Relaxed point defects in Ca3Pd2Zn3 (Cmcm)

Each is one defect in a periodic cell, named by the atoms that it adds and removes. Nearby atoms may have rearranged, and its site needn't be the most stable one. Unless it was free, the lattice is the bulk crystal's, which may come from another functional.

One Zn vacancy (Ca30Pd20Zn29), relaxed in r2SCAN:
79
Lattice="0 0 15.0781 0 10.4278 -15.0781 -11.0118 15.6417 -15.0781" pbc="T T T"
Zn -8.786 22.132 -23.16
Zn -8.798 19.549 -22.091
Pd -6.604 18.686 -21.091
Zn -6.609 17.49 -18.848
Ca -8.819 19.569 -18.848
Zn -8.819 22.71 -18.848
Ca -8.803 16.547 -16.672
Ca -4.41 16.544 -16.664
Pd -6.604 18.686 -16.604
Zn -6.595 14.345 -15.597
Zn -8.798 19.549 -15.604
Zn -6.607 16.97 -14.547
Zn -8.786 22.132 -14.535
Pd -6.607 12.623 -13.558
Pd -2.192 12.591 -13.546
Ca -8.813 14.732 -13.528
Ca -4.393 14.771 -13.453
Pd -8.82 17.805 -13.546
Ca -4.367 11.736 -11.309
Zn -6.646 13.781 -11.309
Ca -6.645 16.95 -11.309
Zn -8.843 19.055 -11.309
Ca -9.02 22.26 -11.309
Ca -6.619 9.557 -9.164
Ca -4.393 14.771 -9.164
Ca -2.199 9.518 -9.089
Pd -6.607 12.623 -9.059
Pd -2.192 12.591 -9.071
Ca -8.813 14.732 -9.089
Pd -8.82 17.805 -9.071
Pd 0 7.359 -8.939
Zn -4.405 11.756 -8.07
Zn -6.607 16.97 -8.07
Zn -4.417 9.132 -7.02
Zn 0 9.156 -6.98
Zn -6.595 14.345 -7.02
Ca 0 6.127 -5.982
Pd -2.213 8.248 -6.029
Ca -6.601 11.33 -5.953
Pd -8.798 13.462 -6.029
Pd -4.407 13.472 -6.013
Ca -4.41 16.544 -5.953
Ca -2.209 11.333 -5.945
Ca -8.803 16.547 -5.945
Ca -2.193 3.927 -3.77
Zn -2.192 7.069 -3.77
Ca -4.403 9.131 -3.77
Ca 0 9.137 -3.77
Zn -4.403 12.276 -3.77
Ca -6.608 14.345 -3.77
Ca 0 6.127 -1.557
Ca -6.601 11.33 -1.586
Ca -2.209 11.333 -1.594
Pd 0 3.027 -1.499
Pd -2.213 8.248 -1.51
Pd -8.798 13.462 -1.51
Pd -4.407 13.472 -1.526
Zn 0 9.156 -0.559
Zn -2.213 3.907 -0.526
Zn -4.417 9.132 -0.519
Zn 0 1.271 0.533
Zn -2.225 6.49 0.543
Zn -4.405 11.756 0.531
Pd 0 7.359 1.4
Pd -4.404 7.409 1.52
Ca 0 4.297 1.567
Ca -2.199 9.518 1.55
Ca -6.619 9.557 1.625
Ca 0 1.3 3.77
Zn -2.169 3.414 3.77
Ca -1.992 6.618 3.77
Zn -4.366 8.567 3.77
Ca 0 4.297 5.972
Pd -4.404 7.409 6.019
Zn 0 1.271 7.006
Zn -2.225 6.49 6.996
Zn -2.213 3.907 8.065
Pd 0 3.027 9.038
Zn 0 1.854 11.309
